Relaxed structures from a DFT study of TiCl4 adsorbed on bare wurtzite ZnO(10-10)

They can include metastable forms and reference structures, such as a clean host or a free molecule. Learned potentials proposed many of the starting structures, and made any amorphous part.

A slab (Cl4O64TiZn64), relaxed in r2SCAN+rVV10 with the first 64 atoms held:
133
Lattice="12.9027 0 0 0 10.3924 0 0 0 30" pbc="T T F"
O 1.611 1.972 5
O 4.837 1.972 5
O 8.062 1.972 5
O 11.288 1.972 5
O 1.611 7.168 5
O 4.837 7.168 5
O 8.062 7.168 5
O 11.288 7.168 5
Zn 1.607 0.163 5.344
Zn 4.833 0.163 5.344
Zn 8.059 0.163 5.344
Zn 11.284 0.163 5.344
Zn 1.607 5.359 5.344
Zn 4.833 5.359 5.344
Zn 8.059 5.359 5.344
Zn 11.284 5.359 5.344
Zn 3.224 2.578 5.815
Zn 6.45 2.578 5.815
Zn 9.675 2.578 5.815
Zn 12.901 2.578 5.815
Zn 3.224 7.774 5.815
Zn 6.45 7.774 5.815
Zn 9.675 7.774 5.815
Zn 12.901 7.774 5.815
O 3.22 4.541 5.964
O 6.446 4.541 5.964
O 9.671 4.541 5.964
O 12.897 4.541 5.964
O 3.22 9.737 5.964
O 6.446 9.737 5.964
O 9.671 9.737 5.964
O 12.897 9.737 5.964
O 0.003 1.941 7.765
O 3.228 1.941 7.765
O 6.454 1.941 7.765
O 9.68 1.941 7.765
O 0.003 7.137 7.765
O 3.228 7.137 7.765
O 6.454 7.137 7.765
O 9.68 7.137 7.765
Zn -0.001 5.179 7.878
Zn 3.225 5.179 7.878
Zn 6.45 5.179 7.878
Zn 9.676 5.179 7.878
Zn -0.001 10.376 7.878
Zn 3.225 10.376 7.878
Zn 6.45 10.376 7.878
Zn 9.676 10.376 7.878
Zn 1.616 2.556 8.675
Zn 4.841 2.556 8.675
Zn 8.067 2.556 8.675
Zn 11.293 2.556 8.675
Zn 1.616 7.752 8.675
Zn 4.841 7.752 8.675
Zn 8.067 7.752 8.675
Zn 11.293 7.752 8.675
O 1.612 4.53 8.758
O 4.838 4.53 8.758
O 8.064 4.53 8.758
O 11.289 4.53 8.758
O 1.612 9.726 8.758
O 4.838 9.726 8.758
O 8.064 9.726 8.758
O 11.289 9.726 8.758
O 4.788 1.929 10.53
O 8.114 1.929 10.53
O 1.63 1.958 10.591
O 11.273 1.958 10.59
Zn 4.777 5.19 10.594
Zn 8.123 5.19 10.594
O 1.631 7.117 10.572
O 4.84 7.141 10.559
O 8.062 7.141 10.559
O 11.272 7.117 10.572
Zn 4.808 10.349 10.628
Zn 8.093 10.349 10.628
Zn 1.604 10.363 10.636
Zn 11.296 10.363 10.636
Zn 1.631 5.143 10.675
Zn 11.27 5.143 10.674
Zn 6.451 2.538 11.318
O 6.45 4.512 11.39
Zn 0 7.757 11.447
Zn 0 2.581 11.46
Zn 3.249 2.577 11.518
Zn 9.653 2.577 11.518
Zn 3.246 7.778 11.494
Zn 6.451 7.81 11.47
Zn 9.656 7.778 11.494
O -0.001 9.724 11.538
O 3.206 9.741 11.543
O 6.451 9.747 11.457
O 9.695 9.741 11.543
O -0.001 4.542 11.582
O 9.634 4.545 11.65
O 3.267 4.546 11.65
O 6.45 1.94 13.138
Zn 6.448 5.233 13.115
O 6.45 7.134 13.331
O -0.001 1.935 13.385
O 3.282 7.112 13.376
O 9.617 7.111 13.374
O 12.9 7.123 13.375
Zn 6.45 10.344 13.377
O 3.287 1.983 13.451
O 9.614 1.982 13.451
Zn 12.9 5.16 13.546
Zn 12.901 10.338 13.489
Zn 3.226 10.357 13.483
Zn 9.673 10.357 13.484
Zn 3.294 5.176 13.593
Zn 9.606 5.176 13.591
Zn 1.617 2.731 14.011
Zn 11.283 2.73 14.012
Zn 1.647 7.914 13.973
Zn 11.251 7.915 13.973
Zn 4.955 2.491 14.228
Zn 7.945 2.491 14.226
O 4.856 9.777 14.221
O 8.043 9.775 14.222
O 1.656 4.553 14.333
O 11.243 4.552 14.334
Zn 4.869 7.911 14.293
Zn 8.031 7.909 14.294
O 1.616 9.737 14.284
O 11.283 9.738 14.284
O 5.105 4.507 14.485
O 7.798 4.508 14.481
Ti 6.455 4.938 15.797
Cl 6.452 2.199 16.07
Cl 4.856 6.758 16.271
Cl 8.068 6.753 16.271
Cl 6.461 4.59 17.993

A slab (Cl4O64TiZn64), relaxed in r2SCAN+rVV10 with the first 64 atoms held:
133
Lattice="12.9027 0 0 0 10.3924 0 0 0 30" pbc="T T F"
O 1.611 1.972 5
O 4.837 1.972 5
O 8.062 1.972 5
O 11.288 1.972 5
O 1.611 7.168 5
O 4.837 7.168 5
O 8.062 7.168 5
O 11.288 7.168 5
Zn 1.607 0.163 5.344
Zn 4.833 0.163 5.344
Zn 8.059 0.163 5.344
Zn 11.284 0.163 5.344
Zn 1.607 5.359 5.344
Zn 4.833 5.359 5.344
Zn 8.059 5.359 5.344
Zn 11.284 5.359 5.344
Zn 3.224 2.578 5.815
Zn 6.45 2.578 5.815
Zn 9.675 2.578 5.815
Zn 12.901 2.578 5.815
Zn 3.224 7.774 5.815
Zn 6.45 7.774 5.815
Zn 9.675 7.774 5.815
Zn 12.901 7.774 5.815
O 3.22 4.541 5.964
O 6.446 4.541 5.964
O 9.671 4.541 5.964
O 12.897 4.541 5.964
O 3.22 9.737 5.964
O 6.446 9.737 5.964
O 9.671 9.737 5.964
O 12.897 9.737 5.964
O 0.003 1.941 7.765
O 3.228 1.941 7.765
O 6.454 1.941 7.765
O 9.68 1.941 7.765
O 0.003 7.137 7.765
O 3.228 7.137 7.765
O 6.454 7.137 7.765
O 9.68 7.137 7.765
Zn -0.001 5.179 7.878
Zn 3.225 5.179 7.878
Zn 6.45 5.179 7.878
Zn 9.676 5.179 7.878
Zn -0.001 10.376 7.878
Zn 3.225 10.376 7.878
Zn 6.45 10.376 7.878
Zn 9.676 10.376 7.878
Zn 1.616 2.556 8.675
Zn 4.841 2.556 8.675
Zn 8.067 2.556 8.675
Zn 11.293 2.556 8.675
Zn 1.616 7.752 8.675
Zn 4.841 7.752 8.675
Zn 8.067 7.752 8.675
Zn 11.293 7.752 8.675
O 1.612 4.53 8.758
O 4.838 4.53 8.758
O 8.064 4.53 8.758
O 11.289 4.53 8.758
O 1.612 9.726 8.758
O 4.838 9.726 8.758
O 8.064 9.726 8.758
O 11.289 9.726 8.758
O 4.855 1.958 10.536
O 4.825 7.133 10.548
Zn 1.567 0.011 10.607
Zn 4.885 0 10.612
O 8.069 1.946 10.554
O 1.624 1.98 10.586
O 11.284 1.959 10.608
Zn 1.563 5.164 10.6
Zn 4.863 5.173 10.591
O 1.601 7.129 10.554
O 8.078 7.101 10.568
O 11.318 7.124 10.576
Zn 8.084 10.367 10.626
Zn 11.277 10.368 10.644
Zn 8.067 5.123 10.671
Zn 11.293 5.142 10.667
Zn 3.207 7.861 11.368
O 3.224 9.8 11.443
Zn 3.276 2.541 11.511
Zn 0.009 2.588 11.504
Zn 6.451 2.623 11.461
O 3.222 4.521 11.453
Zn 6.452 7.705 11.454
Zn 0.022 7.78 11.509
Zn 9.692 7.77 11.454
O 6.466 9.661 11.473
O 12.897 9.747 11.546
Zn 9.637 2.542 11.555
O 9.684 4.509 11.566
O 0.027 4.557 11.624
O 6.403 4.594 11.619
O 9.675 9.735 11.564
Zn 3.189 5.364 13.127
O 6.472 1.892 13.224
O 3.254 7.282 13.262
Zn 6.617 10.338 13.334
Zn 3.121 10.372 13.329
O 0.049 1.992 13.433
O 3.33 1.976 13.386
O 0.076 7.119 13.414
O 6.353 7.118 13.408
O 9.709 7.064 13.353
O 9.583 1.955 13.493
Zn 9.662 5.081 13.529
Zn 9.658 10.367 13.538
Zn 12.89 10.376 13.489
Zn 6.36 5.131 13.571
Zn 0.042 5.16 13.562
Zn 11.253 2.697 14.027
Zn 8.066 7.801 13.976
Zn 11.313 7.911 13.971
Zn 4.828 8.136 13.979
Zn 1.689 2.559 14.24
O 4.85 9.995 14.188
O 11.33 4.529 14.327
O 7.998 4.553 14.284
Zn 1.645 7.916 14.288
O 8.072 9.62 14.289
O 11.292 9.731 14.285
O 1.609 9.788 14.269
Zn 7.889 2.659 14.353
O 1.825 4.595 14.394
Zn 4.941 1.731 14.483
O 4.554 4.833 14.559
Ti 3.255 4.752 15.747
Cl 6.399 2.135 16.172
Cl 2.333 6.911 16.265
Cl 2.587 2.51 16.381
Cl 4.335 4.88 17.693
